Relaxed structures from a DFT study of these cases:
- a 2-atom Pt cluster on Mo(110)
- a single Pt adatom on Mo(110)
- a 3-atom Pt cluster on Mo(110)
- a 4-atom Pt cluster on Mo(110)
- a 5-atom Pt cluster on Mo(110)
- a 6-atom Pt cluster on Mo(110)

They can include metastable forms and reference structures, such as a clean host or a free molecule. Learned potentials proposed many of the starting structures, and made any amorphous part.

A slab (Mo96Pt5), relaxed in RPBE with the first 48 atoms held:
101
Lattice="10.9981 -7.7769 0 7.3321 10.3691 0 0 0 25.4533" pbc="T T F"
Mo 7.332 -5.185 2.02
Mo 10.081 -5.185 2.02
Mo 3.667 -2.592 2.02
Mo 6.416 -2.592 2.02
Mo 9.165 -2.592 2.02
Mo 11.915 -2.592 2.02
Mo 0 0 2.02
Mo 2.749 0 2.02
Mo 5.499 0 2.02
Mo 8.248 0 2.02
Mo 10.998 0 2.02
Mo 13.748 0 2.02
Mo 1.833 2.592 2.02
Mo 4.583 2.592 2.02
Mo 7.332 2.592 2.02
Mo 10.081 2.592 2.02
Mo 12.832 2.592 2.02
Mo 15.581 2.592 2.02
Mo 3.667 5.185 2.02
Mo 6.416 5.185 2.02
Mo 9.165 5.185 2.02
Mo 11.915 5.185 2.02
Mo 5.499 7.777 2.02
Mo 8.248 7.777 2.02
Mo 9.165 -6.481 4.265
Mo 5.499 -3.889 4.265
Mo 8.248 -3.889 4.265
Mo 10.998 -3.889 4.265
Mo 1.833 -1.296 4.265
Mo 4.583 -1.296 4.265
Mo 7.332 -1.296 4.265
Mo 10.081 -1.296 4.265
Mo 12.832 -1.296 4.265
Mo 0.916 1.296 4.265
Mo 3.667 1.296 4.265
Mo 6.416 1.296 4.265
Mo 9.165 1.296 4.265
Mo 11.915 1.296 4.265
Mo 14.664 1.296 4.265
Mo 2.749 3.889 4.265
Mo 5.499 3.889 4.265
Mo 8.248 3.889 4.265
Mo 10.998 3.889 4.265
Mo 13.748 3.889 4.265
Mo 4.583 6.48 4.265
Mo 7.332 6.48 4.265
Mo 10.081 6.48 4.265
Mo 6.416 9.073 4.265
Mo 7.319 -5.164 6.542
Mo 9.142 -2.587 6.542
Mo 11.902 -2.61 6.524
Mo 14.652 -2.592 6.512
Mo 0.024 -0.006 6.543
Mo 5.51 0.015 6.533
Mo 8.257 0.019 6.491
Mo 11.002 -0.011 6.512
Mo 13.748 0 6.506
Mo 16.493 0.011 6.512
Mo 1.846 2.572 6.543
Mo 4.598 2.607 6.491
Mo 7.348 2.616 6.464
Mo 10.097 2.582 6.501
Mo 12.843 2.592 6.512
Mo 15.593 2.61 6.524
Mo 6.4 5.195 6.501
Mo 9.149 5.161 6.464
Mo 11.899 5.17 6.491
Mo 8.24 7.758 6.491
Mo 10.988 7.762 6.533
Mo 10.082 -5.184 6.557
Mo 6.411 -2.589 6.568
Mo 2.755 -0.004 6.568
Mo 9.201 1.306 8.646
Mo 5.496 3.926 8.646
Mo 8.248 3.889 8.606
Mo 11.001 3.851 8.646
Mo 7.295 6.471 8.646
Mo 9.176 -6.466 8.658
Mo 10.987 -3.903 8.658
Mo 4.58 -1.295 8.736
Mo 10.077 -1.288 8.665
Mo 12.828 -1.301 8.655
Mo 15.552 -1.276 8.662
Mo 11.943 1.276 8.662
Mo 14.667 1.3 8.655
Mo 6.517 1.441 8.651
Mo 2.759 3.887 8.665
Mo 13.738 3.89 8.665
Mo 9.979 6.336 8.652
Mo 6.42 9.065 8.665
Mo 8.139 -3.811 8.789
Mo 7.399 -1.164 8.77
Mo 1.027 1.218 8.786
Mo 3.768 1.403 8.77
Mo 12.729 6.374 8.77
Mo 9.098 8.941 8.77
Pt 5.648 0.192 10.631
Pt 10.866 7.572 10.632
Pt 6.389 -2.573 10.684
Pt 2.79 -0.029 10.682
Pt 4.58 -1.294 12.523

A slab (Mo96Pt5), relaxed in PBEsol with the first 48 atoms held:
101
Lattice="10.8412 -7.6659 0 7.2275 10.2212 0 0 0 25.0901" pbc="T T F"
Mo 7.227 -5.111 1.991
Mo 9.938 -5.111 1.991
Mo 3.614 -2.555 1.991
Mo 6.324 -2.555 1.991
Mo 9.034 -2.555 1.991
Mo 11.745 -2.555 1.991
Mo 0 0 1.991
Mo 2.71 0 1.991
Mo 5.42 0 1.991
Mo 8.13 0 1.991
Mo 10.841 0 1.991
Mo 13.552 0 1.991
Mo 1.807 2.555 1.991
Mo 4.517 2.555 1.991
Mo 7.227 2.555 1.991
Mo 9.937 2.555 1.991
Mo 12.649 2.555 1.991
Mo 15.359 2.555 1.991
Mo 3.614 5.111 1.991
Mo 6.324 5.111 1.991
Mo 9.035 5.111 1.991
Mo 11.745 5.111 1.991
Mo 5.42 7.666 1.991
Mo 8.13 7.666 1.991
Mo 9.034 -6.388 4.205
Mo 5.42 -3.833 4.205
Mo 8.13 -3.833 4.205
Mo 10.841 -3.833 4.205
Mo 1.807 -1.277 4.205
Mo 4.517 -1.277 4.205
Mo 7.227 -1.278 4.205
Mo 9.938 -1.278 4.205
Mo 12.649 -1.277 4.205
Mo 0.903 1.277 4.205
Mo 3.614 1.277 4.205
Mo 6.324 1.277 4.205
Mo 9.034 1.277 4.205
Mo 11.745 1.277 4.205
Mo 14.455 1.277 4.205
Mo 2.71 3.833 4.205
Mo 5.42 3.833 4.205
Mo 8.13 3.833 4.205
Mo 10.841 3.833 4.205
Mo 13.552 3.833 4.205
Mo 4.517 6.388 4.205
Mo 7.227 6.388 4.205
Mo 9.938 6.388 4.205
Mo 6.324 8.944 4.205
Mo 7.217 -5.092 6.445
Mo 9.013 -2.552 6.445
Mo 11.732 -2.573 6.426
Mo 14.442 -2.556 6.415
Mo 0.021 -0.004 6.446
Mo 5.431 0.015 6.435
Mo 8.141 0.017 6.395
Mo 10.845 -0.012 6.415
Mo 13.552 0 6.409
Mo 16.258 0.012 6.415
Mo 1.817 2.536 6.446
Mo 9.953 2.545 6.406
Mo 4.53 2.571 6.395
Mo 7.243 2.578 6.369
Mo 12.661 2.556 6.415
Mo 15.37 2.573 6.426
Mo 6.308 5.122 6.406
Mo 9.018 5.089 6.369
Mo 11.732 5.095 6.395
Mo 8.12 7.649 6.395
Mo 10.831 7.651 6.435
Mo 9.938 -5.111 6.458
Mo 6.32 -2.552 6.471
Mo 2.715 -0.003 6.471
Mo 9.047 -6.37 8.538
Mo 10.828 -3.851 8.538
Mo 9.939 -1.272 8.546
Mo 12.644 -1.284 8.533
Mo 15.328 -1.256 8.54
Mo 9.077 1.286 8.527
Mo 11.774 1.257 8.539
Mo 14.459 1.284 8.533
Mo 6.431 1.43 8.523
Mo 2.715 3.836 8.546
Mo 8.13 3.833 8.487
Mo 10.848 3.79 8.527
Mo 13.547 3.83 8.546
Mo 5.414 3.877 8.527
Mo 9.829 6.236 8.523
Mo 7.184 6.38 8.527
Mo 6.323 8.938 8.546
Mo 4.516 -1.277 8.598
Mo 7.301 -1.14 8.64
Mo 3.72 1.392 8.64
Mo 12.542 6.273 8.64
Mo 8.962 8.806 8.64
Mo 8.016 -3.752 8.667
Mo 1.019 1.196 8.665
Pt 6.259 -2.509 10.512
Pt 2.789 -0.056 10.511
Pt 5.568 0.191 10.463
Pt 10.71 7.463 10.463
Pt 4.516 -1.277 12.31

A slab (Mo96Pt6), relaxed in r2SCAN+rVV10 with the first 48 atoms held:
102
Lattice="10.8887 -7.6995 0 7.2591 10.266 0 0 0 25.2" pbc="T T F"
Mo 7.259 -5.133 2
Mo 9.981 -5.133 2
Mo 3.63 -2.566 2
Mo 6.352 -2.566 2
Mo 9.074 -2.566 2
Mo 11.796 -2.566 2
Mo 0 0 2
Mo 2.722 0 2
Mo 5.444 0 2
Mo 8.166 0 2
Mo 10.889 0 2
Mo 13.611 0 2
Mo 1.815 2.566 2
Mo 4.537 2.566 2
Mo 7.259 2.566 2
Mo 9.981 2.566 2
Mo 12.704 2.566 2
Mo 15.426 2.566 2
Mo 3.63 5.133 2
Mo 6.352 5.133 2
Mo 9.074 5.133 2
Mo 11.796 5.133 2
Mo 5.444 7.7 2
Mo 8.166 7.7 2
Mo 9.074 -6.416 4.223
Mo 5.444 -3.85 4.223
Mo 8.166 -3.85 4.223
Mo 10.889 -3.85 4.223
Mo 1.815 -1.283 4.223
Mo 4.537 -1.283 4.223
Mo 7.259 -1.283 4.223
Mo 9.981 -1.283 4.223
Mo 12.704 -1.283 4.223
Mo 0.907 1.283 4.223
Mo 3.63 1.283 4.223
Mo 6.352 1.283 4.223
Mo 9.074 1.283 4.223
Mo 11.796 1.283 4.223
Mo 14.518 1.283 4.223
Mo 2.722 3.85 4.223
Mo 5.444 3.85 4.223
Mo 8.166 3.85 4.223
Mo 10.889 3.85 4.223
Mo 13.611 3.85 4.223
Mo 4.537 6.416 4.223
Mo 7.259 6.416 4.223
Mo 9.981 6.416 4.223
Mo 6.352 8.983 4.223
Mo 11.764 -2.583 6.421
Mo 14.488 -2.583 6.422
Mo 0.032 0.017 6.44
Mo 2.76 0.008 6.438
Mo 5.481 0.007 6.427
Mo 8.197 0.016 6.422
Mo 10.921 0.017 6.421
Mo 4.535 2.564 6.449
Mo 7.262 2.569 6.449
Mo 15.456 2.576 6.438
Mo 6.316 5.126 6.427
Mo 9.035 5.125 6.438
Mo 11.764 5.116 6.44
Mo 14.488 5.123 6.438
Mo 9.962 -5.124 6.464
Mo 12.687 -5.131 6.453
Mo 6.341 -2.569 6.486
Mo 9.054 -2.565 6.474
Mo 13.631 -0.002 6.474
Mo 9.997 2.565 6.453
Mo 12.723 2.558 6.464
Mo 5.456 7.702 6.485
Mo 8.169 7.702 6.489
Mo 10.887 7.697 6.489
Mo 9.081 -6.394 8.578
Mo 13.551 -3.872 8.563
Mo 10.815 -3.834 8.646
Mo 12.611 -1.372 8.609
Mo 15.296 -1.408 8.649
Mo 7.39 -1.159 8.65
Mo 10.074 -1.195 8.609
Mo 0.932 1.308 8.577
Mo 3.687 1.281 8.573
Mo 6.404 1.29 8.57
Mo 9.133 1.305 8.563
Mo 11.869 1.268 8.646
Mo 5.392 3.843 8.57
Mo 10.864 3.825 8.577
Mo 13.603 3.827 8.577
Mo 8.11 3.853 8.573
Mo 8.022 -3.94 8.671
Mo 1.971 -1.188 8.661
Mo 4.698 -1.198 8.669
Mo 14.663 1.372 8.67
Mo 7.098 6.331 8.669
Mo 9.825 6.322 8.662
Mo 12.551 6.314 8.659
Mo 6.504 9.085 8.66
Pt 6.331 -2.559 10.532
Pt 9.072 -2.513 10.497
Pt 13.611 -0.052 10.497
Pt 5.463 7.693 10.532
Pt 8.172 7.702 10.534
Pt 10.882 7.699 10.534

A slab (Mo96Pt6), relaxed in r2SCAN+rVV10 with the first 48 atoms held:
102
Lattice="10.8887 -7.6995 0 7.2591 10.266 0 0 0 25.2" pbc="T T F"
Mo 7.259 -5.133 2
Mo 9.981 -5.133 2
Mo 3.63 -2.566 2
Mo 6.352 -2.566 2
Mo 9.074 -2.566 2
Mo 11.796 -2.566 2
Mo 0 0 2
Mo 2.722 0 2
Mo 5.444 0 2
Mo 8.166 0 2
Mo 10.889 0 2
Mo 13.611 0 2
Mo 1.815 2.566 2
Mo 4.537 2.566 2
Mo 7.259 2.566 2
Mo 9.981 2.566 2
Mo 12.704 2.566 2
Mo 15.426 2.566 2
Mo 3.63 5.133 2
Mo 6.352 5.133 2
Mo 9.074 5.133 2
Mo 11.796 5.133 2
Mo 5.444 7.7 2
Mo 8.166 7.7 2
Mo 9.074 -6.416 4.223
Mo 5.444 -3.85 4.223
Mo 8.166 -3.85 4.223
Mo 10.889 -3.85 4.223
Mo 1.815 -1.283 4.223
Mo 4.537 -1.283 4.223
Mo 7.259 -1.283 4.223
Mo 9.981 -1.283 4.223
Mo 12.704 -1.283 4.223
Mo 0.907 1.283 4.223
Mo 3.63 1.283 4.223
Mo 6.352 1.283 4.223
Mo 9.074 1.283 4.223
Mo 11.796 1.283 4.223
Mo 14.518 1.283 4.223
Mo 2.722 3.85 4.223
Mo 5.444 3.85 4.223
Mo 8.166 3.85 4.223
Mo 10.889 3.85 4.223
Mo 13.611 3.85 4.223
Mo 4.537 6.416 4.223
Mo 7.259 6.416 4.223
Mo 9.981 6.416 4.223
Mo 6.352 8.983 4.223
Mo 8.189 -0.001 6.442
Mo 10.909 0.016 6.428
Mo 13.633 0.018 6.403
Mo 15.414 2.549 6.405
Mo 9.972 2.566 6.439
Mo 12.69 2.573 6.435
Mo 18.136 2.554 6.434
Mo 3.639 5.148 6.423
Mo 6.352 5.125 6.446
Mo 9.068 5.13 6.44
Mo 11.779 5.127 6.413
Mo 14.502 5.12 6.438
Mo 5.459 7.694 6.433
Mo 8.184 7.702 6.449
Mo 9.97 -5.144 6.467
Mo 12.696 -5.129 6.502
Mo 3.643 -2.556 6.461
Mo 6.363 -2.566 6.493
Mo 9.073 -2.564 6.501
Mo 11.802 -2.556 6.464
Mo 2.722 0.012 6.483
Mo 5.448 -0.002 6.497
Mo 4.514 2.565 6.476
Mo 7.246 2.556 6.456
Mo 14.534 1.28 8.532
Mo 1.828 -1.293 8.584
Mo 12.817 -1.151 8.567
Mo 6.356 1.276 8.58
Mo 9.092 1.305 8.572
Mo 11.792 1.317 8.572
Mo 16.225 3.727 8.579
Mo 8.165 3.843 8.583
Mo 13.564 3.833 8.563
Mo 5.425 3.862 8.585
Mo 10.85 3.855 8.572
Mo 12.608 6.328 8.615
Mo 4.58 6.424 8.574
Mo 7.271 6.411 8.581
Mo 9.981 6.403 8.585
Mo 6.351 8.947 8.578
Mo 11.698 -6.533 8.687
Mo 8.099 -3.97 8.694
Mo 10.851 -3.872 8.655
Mo 13.685 -3.72 8.682
Mo 4.565 -1.286 8.666
Mo 7.441 -1.223 8.709
Mo 10.087 -1.176 8.677
Mo 3.536 1.324 8.7
Pt 9.836 -5.324 10.538
Pt 6.324 -2.63 10.493
Pt 11.865 -2.35 10.504
Pt 12.639 -5.073 10.553
Pt 9.12 -2.561 10.634
Pt 10.916 -3.858 12.374

A slab (Mo96Pt6), relaxed in r2SCAN+rVV10 with the first 48 atoms held:
102
Lattice="10.8887 -7.6995 0 7.2591 10.266 0 0 0 25.2" pbc="T T F"
Mo 7.259 -5.133 2
Mo 9.981 -5.133 2
Mo 3.63 -2.566 2
Mo 6.352 -2.566 2
Mo 9.074 -2.566 2
Mo 11.796 -2.566 2
Mo 0 0 2
Mo 2.722 0 2
Mo 5.444 0 2
Mo 8.166 0 2
Mo 10.889 0 2
Mo 13.611 0 2
Mo 1.815 2.566 2
Mo 4.537 2.566 2
Mo 7.259 2.566 2
Mo 9.981 2.566 2
Mo 12.704 2.566 2
Mo 15.426 2.566 2
Mo 3.63 5.133 2
Mo 6.352 5.133 2
Mo 9.074 5.133 2
Mo 11.796 5.133 2
Mo 5.444 7.7 2
Mo 8.166 7.7 2
Mo 9.074 -6.416 4.223
Mo 5.444 -3.85 4.223
Mo 8.166 -3.85 4.223
Mo 10.889 -3.85 4.223
Mo 1.815 -1.283 4.223
Mo 4.537 -1.283 4.223
Mo 7.259 -1.283 4.223
Mo 9.981 -1.283 4.223
Mo 12.704 -1.283 4.223
Mo 0.907 1.283 4.223
Mo 3.63 1.283 4.223
Mo 6.352 1.283 4.223
Mo 9.074 1.283 4.223
Mo 11.796 1.283 4.223
Mo 14.518 1.283 4.223
Mo 2.722 3.85 4.223
Mo 5.444 3.85 4.223
Mo 8.166 3.85 4.223
Mo 10.889 3.85 4.223
Mo 13.611 3.85 4.223
Mo 4.537 6.416 4.223
Mo 7.259 6.416 4.223
Mo 9.981 6.416 4.223
Mo 6.352 8.983 4.223
Mo 11.811 -2.556 6.44
Mo 2.748 0.02 6.432
Mo 10.885 0.001 6.446
Mo 15.421 2.547 6.432
Mo 4.544 2.588 6.437
Mo 7.26 2.559 6.449
Mo 9.98 2.57 6.445
Mo 3.644 5.145 6.427
Mo 6.353 5.113 6.427
Mo 5.443 7.677 6.439
Mo 8.15 7.673 6.443
Mo 7.265 -5.136 6.459
Mo 9.981 -5.136 6.5
Mo 3.638 -2.567 6.454
Mo 6.351 -2.566 6.465
Mo 9.079 -2.575 6.451
Mo 5.44 0.008 6.467
Mo 8.166 -0.013 6.454
Mo 13.609 0.006 6.451
Mo 1.827 2.573 6.477
Mo 12.699 2.572 6.453
Mo 9.075 5.132 6.462
Mo 11.796 5.147 6.455
Mo 7.246 10.249 6.463
Mo 5.425 -3.829 8.581
Mo 13.666 -3.769 8.631
Mo 1.875 -1.324 8.555
Mo 7.269 -1.299 8.583
Mo 9.978 -1.293 8.584
Mo 12.693 -1.26 8.569
Mo 0.969 1.161 8.632
Mo 6.351 1.297 8.586
Mo 9.09 1.281 8.581
Mo 11.77 1.29 8.588
Mo 14.511 1.277 8.575
Mo 8.182 3.829 8.592
Mo 13.608 3.841 8.576
Mo 5.467 3.858 8.564
Mo 10.875 3.872 8.582
Mo 4.55 6.401 8.551
Mo 8.168 -3.852 8.677
Mo 10.941 -3.756 8.676
Mo 4.502 -1.235 8.655
Mo 17.152 1.217 8.658
Mo 3.698 1.374 8.673
Mo 16.265 3.761 8.682
Mo 7.248 6.343 8.651
Mo 9.96 6.381 8.655
Pt 12.476 -4.917 10.539
Pt 7.939 7.957 10.519
Pt 9.637 -4.874 10.587
Pt 2.624 0.059 10.558
Pt 17.704 2.78 10.654
Pt 1.184 1.077 12.456

A slab (Mo96Pt6), relaxed in RPBE with the first 48 atoms held:
102
Lattice="10.9981 -7.7769 0 7.3321 10.3691 0 0 0 25.4533" pbc="T T F"
Mo 7.332 -5.185 2.02
Mo 10.081 -5.185 2.02
Mo 3.667 -2.592 2.02
Mo 6.416 -2.592 2.02
Mo 9.165 -2.592 2.02
Mo 11.915 -2.592 2.02
Mo 0 0 2.02
Mo 2.749 0 2.02
Mo 5.499 0 2.02
Mo 8.248 0 2.02
Mo 10.998 0 2.02
Mo 13.748 0 2.02
Mo 1.833 2.592 2.02
Mo 4.583 2.592 2.02
Mo 7.332 2.592 2.02
Mo 10.081 2.592 2.02
Mo 12.832 2.592 2.02
Mo 15.581 2.592 2.02
Mo 3.667 5.185 2.02
Mo 6.416 5.185 2.02
Mo 9.165 5.185 2.02
Mo 11.915 5.185 2.02
Mo 5.499 7.777 2.02
Mo 8.248 7.777 2.02
Mo 9.165 -6.481 4.265
Mo 5.499 -3.889 4.265
Mo 8.248 -3.889 4.265
Mo 10.998 -3.889 4.265
Mo 1.833 -1.296 4.265
Mo 4.583 -1.296 4.265
Mo 7.332 -1.296 4.265
Mo 10.081 -1.296 4.265
Mo 12.832 -1.296 4.265
Mo 0.916 1.296 4.265
Mo 3.667 1.296 4.265
Mo 6.416 1.296 4.265
Mo 9.165 1.296 4.265
Mo 11.915 1.296 4.265
Mo 14.664 1.296 4.265
Mo 2.749 3.889 4.265
Mo 5.499 3.889 4.265
Mo 8.248 3.889 4.265
Mo 10.998 3.889 4.265
Mo 13.748 3.889 4.265
Mo 4.583 6.48 4.265
Mo 7.332 6.48 4.265
Mo 10.081 6.48 4.265
Mo 6.416 9.073 4.265
Mo 10.059 -5.175 6.529
Mo 12.814 -5.184 6.516
Mo 9.145 -2.591 6.542
Mo 11.881 -2.611 6.482
Mo 14.631 -2.61 6.485
Mo 0.036 0.015 6.505
Mo 2.792 0.006 6.502
Mo 5.54 0.006 6.493
Mo 8.281 0.017 6.485
Mo 11.032 0.019 6.482
Mo 13.768 -0.001 6.542
Mo 4.58 2.589 6.512
Mo 7.334 2.596 6.512
Mo 10.099 2.591 6.516
Mo 12.853 2.583 6.529
Mo 15.614 2.601 6.503
Mo 6.375 5.179 6.493
Mo 9.123 5.179 6.502
Mo 11.879 5.17 6.504
Mo 14.63 5.176 6.502
Mo 6.406 -2.597 6.555
Mo 5.509 7.781 6.555
Mo 8.25 7.78 6.558
Mo 10.996 7.774 6.558
Mo 13.688 -3.91 8.637
Mo 0.94 1.316 8.65
Mo 3.723 1.291 8.645
Mo 6.47 1.303 8.645
Mo 9.225 1.318 8.638
Mo 5.445 3.882 8.645
Mo 8.192 3.893 8.645
Mo 10.975 3.868 8.65
Mo 9.171 -6.46 8.652
Mo 10.93 -3.877 8.72
Mo 12.738 -1.383 8.689
Mo 15.445 -1.419 8.736
Mo 1.995 -1.202 8.747
Mo 7.468 -1.174 8.735
Mo 10.175 -1.209 8.689
Mo 11.982 1.285 8.72
Mo 13.742 3.868 8.652
Mo 9.92 6.386 8.747
Mo 12.677 6.381 8.746
Mo 6.57 9.172 8.746
Mo 8.106 -3.975 8.758
Mo 4.75 -1.213 8.755
Mo 14.806 1.382 8.759
Mo 7.165 6.397 8.755
Pt 9.204 -2.557 10.619
Pt 13.71 -0.036 10.62
Pt 6.412 -2.592 10.653
Pt 5.503 7.777 10.653
Pt 8.25 7.782 10.654
Pt 10.996 7.772 10.654

A slab (Mo96Pt6), relaxed in PBEsol with the first 48 atoms held:
102
Lattice="10.8412 -7.6659 0 7.2275 10.2212 0 0 0 25.0901" pbc="T T F"
Mo 7.227 -5.111 1.991
Mo 9.938 -5.111 1.991
Mo 3.614 -2.555 1.991
Mo 6.324 -2.555 1.991
Mo 9.034 -2.555 1.991
Mo 11.745 -2.555 1.991
Mo 0 0 1.991
Mo 2.71 0 1.991
Mo 5.42 0 1.991
Mo 8.13 0 1.991
Mo 10.841 0 1.991
Mo 13.552 0 1.991
Mo 1.807 2.555 1.991
Mo 4.517 2.555 1.991
Mo 7.227 2.555 1.991
Mo 9.937 2.555 1.991
Mo 12.649 2.555 1.991
Mo 15.359 2.555 1.991
Mo 3.614 5.111 1.991
Mo 6.324 5.111 1.991
Mo 9.035 5.111 1.991
Mo 11.745 5.111 1.991
Mo 5.42 7.666 1.991
Mo 8.13 7.666 1.991
Mo 9.034 -6.388 4.205
Mo 5.42 -3.833 4.205
Mo 8.13 -3.833 4.205
Mo 10.841 -3.833 4.205
Mo 1.807 -1.277 4.205
Mo 4.517 -1.277 4.205
Mo 7.227 -1.278 4.205
Mo 9.938 -1.278 4.205
Mo 12.649 -1.277 4.205
Mo 0.903 1.277 4.205
Mo 3.614 1.277 4.205
Mo 6.324 1.277 4.205
Mo 9.034 1.277 4.205
Mo 11.745 1.277 4.205
Mo 14.455 1.277 4.205
Mo 2.71 3.833 4.205
Mo 5.42 3.833 4.205
Mo 8.13 3.833 4.205
Mo 10.841 3.833 4.205
Mo 13.552 3.833 4.205
Mo 4.517 6.388 4.205
Mo 7.227 6.388 4.205
Mo 9.938 6.388 4.205
Mo 6.324 8.944 4.205
Mo 9.915 -5.101 6.433
Mo 12.63 -5.109 6.42
Mo 9.014 -2.554 6.447
Mo 11.712 -2.574 6.387
Mo 14.424 -2.574 6.389
Mo 0.036 0.015 6.409
Mo 2.752 0.007 6.405
Mo 5.46 0.007 6.397
Mo 8.162 0.018 6.389
Mo 10.873 0.018 6.387
Mo 13.572 -0.001 6.447
Mo 12.671 2.546 6.433
Mo 4.515 2.552 6.415
Mo 7.23 2.559 6.415
Mo 9.956 2.554 6.42
Mo 15.392 2.564 6.407
Mo 6.284 5.104 6.397
Mo 8.993 5.103 6.405
Mo 11.709 5.095 6.409
Mo 14.421 5.102 6.407
Mo 6.313 -2.559 6.458
Mo 5.431 7.67 6.458
Mo 8.133 7.669 6.461
Mo 10.839 7.663 6.461
Mo 9.042 -6.366 8.537
Mo 13.492 -3.861 8.519
Mo 0.926 1.304 8.533
Mo 3.668 1.277 8.527
Mo 6.376 1.29 8.526
Mo 9.094 1.306 8.519
Mo 5.369 3.82 8.526
Mo 8.077 3.833 8.527
Mo 10.818 3.807 8.533
Mo 13.544 3.811 8.537
Mo 7.973 -3.922 8.631
Mo 10.759 -3.812 8.601
Mo 12.55 -1.378 8.564
Mo 15.208 -1.404 8.61
Mo 1.99 -1.178 8.624
Mo 4.7 -1.191 8.63
Mo 7.378 -1.151 8.61
Mo 10.035 -1.178 8.565
Mo 11.827 1.258 8.601
Mo 14.613 1.367 8.631
Mo 7.044 6.301 8.629
Mo 9.754 6.289 8.624
Mo 12.471 6.282 8.622
Mo 6.5 9.05 8.622
Pt 9.036 -2.502 10.44
Pt 13.55 -0.054 10.439
Pt 6.31 -2.552 10.472
Pt 5.434 7.664 10.472
Pt 8.135 7.671 10.473
Pt 10.838 7.661 10.473

A slab (Mo96Pt6), relaxed in RPBE with the first 48 atoms held:
102
Lattice="10.9981 -7.7769 0 7.3321 10.3691 0 0 0 25.4533" pbc="T T F"
Mo 7.332 -5.185 2.02
Mo 10.081 -5.185 2.02
Mo 3.667 -2.592 2.02
Mo 6.416 -2.592 2.02
Mo 9.165 -2.592 2.02
Mo 11.915 -2.592 2.02
Mo 0 0 2.02
Mo 2.749 0 2.02
Mo 5.499 0 2.02
Mo 8.248 0 2.02
Mo 10.998 0 2.02
Mo 13.748 0 2.02
Mo 1.833 2.592 2.02
Mo 4.583 2.592 2.02
Mo 7.332 2.592 2.02
Mo 10.081 2.592 2.02
Mo 12.832 2.592 2.02
Mo 15.581 2.592 2.02
Mo 3.667 5.185 2.02
Mo 6.416 5.185 2.02
Mo 9.165 5.185 2.02
Mo 11.915 5.185 2.02
Mo 5.499 7.777 2.02
Mo 8.248 7.777 2.02
Mo 9.165 -6.481 4.265
Mo 5.499 -3.889 4.265
Mo 8.248 -3.889 4.265
Mo 10.998 -3.889 4.265
Mo 1.833 -1.296 4.265
Mo 4.583 -1.296 4.265
Mo 7.332 -1.296 4.265
Mo 10.081 -1.296 4.265
Mo 12.832 -1.296 4.265
Mo 0.916 1.296 4.265
Mo 3.667 1.296 4.265
Mo 6.416 1.296 4.265
Mo 9.165 1.296 4.265
Mo 11.915 1.296 4.265
Mo 14.664 1.296 4.265
Mo 2.749 3.889 4.265
Mo 5.499 3.889 4.265
Mo 8.248 3.889 4.265
Mo 10.998 3.889 4.265
Mo 13.748 3.889 4.265
Mo 4.583 6.48 4.265
Mo 7.332 6.48 4.265
Mo 10.081 6.48 4.265
Mo 6.416 9.073 4.265
Mo 10.066 -5.196 6.536
Mo 3.68 -2.582 6.528
Mo 11.922 -2.579 6.531
Mo 14.673 -2.577 6.487
Mo 2.747 0.012 6.55
Mo 8.274 -0.004 6.508
Mo 11.019 0.014 6.492
Mo 13.771 0.02 6.464
Mo 4.558 2.592 6.543
Mo 7.319 2.581 6.521
Mo 10.072 2.591 6.504
Mo 12.818 2.598 6.499
Mo 15.567 2.574 6.467
Mo 18.317 2.58 6.498
Mo 6.416 5.176 6.512
Mo 9.159 5.181 6.505
Mo 11.897 5.176 6.477
Mo 14.649 5.173 6.503
Mo 5.514 7.771 6.497
Mo 8.266 7.779 6.513
Mo 12.821 -5.18 6.575
Mo 6.431 -2.594 6.567
Mo 9.167 -2.591 6.575
Mo 5.502 -0.002 6.564
Mo 9.184 1.311 8.648
Mo 11.915 1.33 8.646
Mo 14.679 1.294 8.606
Mo 10.96 3.894 8.646
Mo 13.703 3.874 8.639
Mo 4.621 6.49 8.648
Mo 1.844 -1.304 8.661
Mo 4.605 -1.291 8.742
Mo 12.945 -1.165 8.65
Mo 6.421 1.288 8.657
Mo 16.391 3.769 8.662
Mo 5.48 3.9 8.662
Mo 8.247 3.882 8.659
Mo 12.744 6.395 8.697
Mo 7.346 6.473 8.658
Mo 10.083 6.467 8.661
Mo 6.414 9.042 8.65
Mo 11.813 -6.594 8.774
Mo 8.18 -4.016 8.792
Mo 10.964 -3.91 8.752
Mo 13.819 -3.756 8.766
Mo 7.518 -1.248 8.8
Mo 10.192 -1.191 8.764
Mo 3.574 1.338 8.78
Pt 6.319 -2.612 10.624
Pt 11.99 -2.372 10.626
Pt 9.939 -5.376 10.661
Pt 12.795 -5.143 10.672
Pt 9.191 -2.567 10.751
Pt 11.039 -3.899 12.542
